Relaxed point defects in Ti2MoAu (P4/mmm)

Each is one defect in a periodic cell, named by the atoms that it adds and removes. Nearby atoms may have rearranged, and its site needn't be the most stable one. Unless it was free, the lattice is the bulk crystal's, which may come from another functional.

One interstitial H atom (Au4HMo4Ti8), relaxed in r2SCAN with the lattice free:
17
Lattice="6.4846 0 0 6.4846 6.5036 0 -16.2116 -16.259 6.2284" pbc="T T T"
Mo 1.667 1.616 0.018
Mo 4.823 1.616 0.018
Mo 4.87 4.867 0.04
Mo 8.104 4.867 0.04
H 6.487 1.616 0.757
Ti -3.24 -3.26 1.464
Ti 0.003 -3.19 1.521
Ti 0.003 -0.083 1.521
Ti 3.245 -0.012 1.464
Au -4.826 -4.888 3.146
Au -1.653 -4.888 3.146
Au -4.841 -8.14 3.166
Au -1.639 -8.14 3.166
Ti -9.724 -9.782 4.817
Ti -6.482 -9.783 4.792
Ti -3.24 -6.498 4.817
Ti 0.003 -6.497 4.792

One Au vacancy (Au11Mo12Ti24), relaxed in r2SCAN:
47
Lattice="3.2284 6.4568 -6.2309 6.4568 12.9136 0 9.6852 0 0" pbc="T T T"
Mo 8.066 8.071 -6.23
Mo 11.304 8.071 -6.23
Mo 8.071 14.528 -6.204
Ti 3.279 6.509 -4.768
Ti 6.407 6.522 -4.768
Ti 9.684 6.458 -4.792
Ti 6.406 9.633 -4.768
Ti 12.964 9.62 -4.768
Ti 9.687 9.684 -4.792
Ti 6.448 12.897 -4.792
Ti 9.695 12.892 -4.79
Ti 12.908 12.908 -4.793
Ti 12.919 16.148 -4.793
Ti 9.694 16.159 -4.792
Ti 16.132 16.164 -4.79
Au 4.855 4.877 -3.115
Au 8.045 4.869 -3.115
Au 11.312 4.856 -3.115
Au 8.083 8.08 -3.115
Au 11.288 8.062 -3.115
Au 8.058 11.286 -3.115
Au 11.325 11.273 -3.115
Au 14.515 11.265 -3.115
Au 8.071 14.528 -3.115
Au 14.538 14.492 -3.115
Au 11.289 14.564 -3.115
Ti 3.279 6.509 -1.463
Ti 6.407 6.522 -1.463
Ti 6.406 9.633 -1.463
Ti 12.964 9.62 -1.463
Ti 3.237 3.245 -1.439
Ti 6.462 3.234 -1.438
Ti 9.675 3.25 -1.441
Ti 9.684 6.458 -1.438
Ti 9.687 9.684 -1.438
Ti 6.448 12.897 -1.439
Ti 9.695 12.892 -1.441
Ti 12.908 12.908 -1.438
Mo 1.614 1.614 -0.027
Mo 4.84 4.843 0
Mo 8.071 4.843 0
Mo 11.302 4.842 0
Mo 8.066 8.071 -0.001
Mo 11.304 8.071 -0.001
Mo 8.068 11.3 0
Mo 11.299 11.299 0
Mo 14.531 11.299 0

One Ti vacancy (Au12Mo12Ti23), relaxed in r2SCAN:
47
Lattice="3.2284 6.4568 -6.2309 6.4568 12.9136 0 9.6852 0 0" pbc="T T T"
Mo 4.847 8.08 -6.187
Mo 8.067 8.071 -6.22
Mo 11.293 8.084 -6.193
Mo 8.066 11.301 -6.224
Mo 11.301 11.304 -6.228
Mo 14.532 11.307 -6.217
Mo 8.067 14.521 -6.217
Mo 11.298 14.523 -6.228
Mo 14.533 14.527 -6.224
Mo 11.306 17.743 -6.193
Mo 17.752 17.747 -6.187
Mo 14.531 17.757 -6.22
Ti 6.447 6.451 -4.751
Ti 9.695 6.463 -4.751
Ti 6.428 9.655 -4.794
Ti 9.714 9.664 -4.803
Ti 12.911 9.681 -4.754
Ti 6.457 12.914 -4.779
Ti 9.681 12.902 -4.779
Ti 12.918 12.925 -4.779
Ti 9.687 16.146 -4.754
Ti 12.885 16.163 -4.803
Ti 16.17 16.172 -4.794
Au 8.076 4.828 -3.104
Au 4.804 4.886 -3.134
Au 11.332 4.867 -3.119
Au 4.81 8.047 -3.119
Au 11.338 8.027 -3.134
Au 8.066 8.086 -3.104
Au 8.049 11.293 -3.097
Au 11.307 11.326 -3.095
Au 14.545 11.333 -3.086
Au 8.054 14.494 -3.086
Au 11.292 14.502 -3.095
Au 14.55 14.534 -3.097
Ti 6.424 3.269 -1.459
Ti 3.228 6.457 -1.469
Ti 9.718 9.644 -1.459
Ti 3.234 3.245 -1.44
Ti 9.712 3.232 -1.416
Ti 9.69 6.45 -1.434
Ti 6.452 6.464 -1.434
Ti 6.43 9.681 -1.416
Ti 12.908 9.669 -1.44
Ti 9.654 12.9 -1.393
Ti 12.944 12.927 -1.393
Ti 6.457 12.914 -1.334
